Relaxed structures: Si0.59375Ge0.375Sn0.03125/Ge on Ge(001)

Each layer is strained to the substrate's lattice, and an alloy is one quasirandom cell.

A superlattice of the two layers (Ge65Si30Sn), relaxed in r2SCAN:
96
Lattice="7.9903 0 0 0 7.9903 0 0 0 33.3275" pbc="T T T"
Si 7.984 -0.001 0.705
Si 3.996 3.997 0.705
Si 7.988 3.997 0.703
Ge 4 7.989 0.718
Si 1.995 4.004 2.008
Si 5.994 3.995 2.019
Si 1.963 7.983 2.028
Si 6.026 0.003 2.059
Si 6.002 5.98 3.35
Ge 1.986 2 3.363
Si 6.002 2.012 3.353
Ge 1.984 5.992 3.403
Ge 4.028 1.999 4.736
Si 4.051 5.994 4.692
Si 7.929 5.965 4.733
Ge 7.954 2.031 4.77
Ge 4.004 4.05 6.103
Si 7.977 4.045 6.114
Ge 4.058 7.939 6.107
Ge 7.925 7.946 6.118
Si 1.968 4.104 7.398
Ge 2 7.889 7.431
Ge 6.019 4.01 7.543
Si 5.987 7.976 7.571
Sn 2.012 2.034 8.876
Si 5.976 1.98 8.892
Ge 1.988 5.957 8.909
Si 5.998 6.01 8.918
Si 4.028 5.96 10.244
Si 4.116 2.027 10.322
Si 7.955 5.99 10.276
Ge 7.871 1.993 10.353
Si 4.039 4.015 11.624
Si 7.953 4.038 11.647
Ge 4.025 7.966 11.617
Si 7.964 7.941 11.65
Si 2.003 4.008 12.896
Si 1.979 7.975 12.927
Si 5.992 4.029 13.003
Si 6.015 7.955 13.014
Ge 1.994 2.003 14.248
Si 5.998 1.999 14.271
Ge 2.001 5.985 14.308
Si 5.992 5.99 14.364
Ge 4.02 1.996 15.647
Ge 7.967 2.004 15.657
Si 4.012 5.992 15.676
Si 7.976 5.987 15.674
Ge 7.989 7.964 17.048
Ge 4.001 4.017 17.051
Ge 7.987 4.021 17.06
Ge 3.999 7.966 17.051
Ge 2.001 4 18.469
Ge 5.992 4.002 18.48
Ge 1.998 7.984 18.466
Ge 5.995 7.982 18.475
Ge 1.999 1.996 19.88
Ge 5.994 1.996 19.886
Ge 2 5.993 19.893
Ge 5.993 5.993 19.903
Ge 0.002 1.997 21.303
Ge 3.995 1.996 21.303
Ge 0.003 5.992 21.313
Ge 3.994 5.993 21.315
Ge 0.002 0.002 22.727
Ge 3.995 0.002 22.727
Ge 0.002 3.992 22.727
Ge 3.995 3.992 22.727
Ge 1.999 0.001 24.146
Ge 5.993 0.001 24.145
Ge 1.999 3.993 24.147
Ge 5.993 3.993 24.146
Ge 1.999 1.996 25.566
Ge 5.992 1.997 25.566
Ge 1.999 5.993 25.563
Ge 5.993 5.993 25.563
Ge 0.001 1.995 26.982
Ge 3.995 1.997 26.985
Ge 0.001 5.995 26.981
Ge 3.995 5.993 26.984
Ge 0.001 0 28.404
Ge 3.995 0 28.405
Ge 0.002 3.995 28.393
Ge 3.994 3.995 28.404
Ge 1.998 0 29.826
Ge 5.993 0.001 29.822
Ge 1.992 3.995 29.818
Ge 5.999 3.994 29.813
Ge 1.993 2.001 31.24
Ge 5.997 2.003 31.237
Ge 1.993 5.99 31.239
Ge 5.997 5.988 31.231
Ge 3.996 2.024 32.65
Ge 3.999 5.967 32.645
Ge 7.99 1.999 32.67
Ge 7.986 5.993 32.666
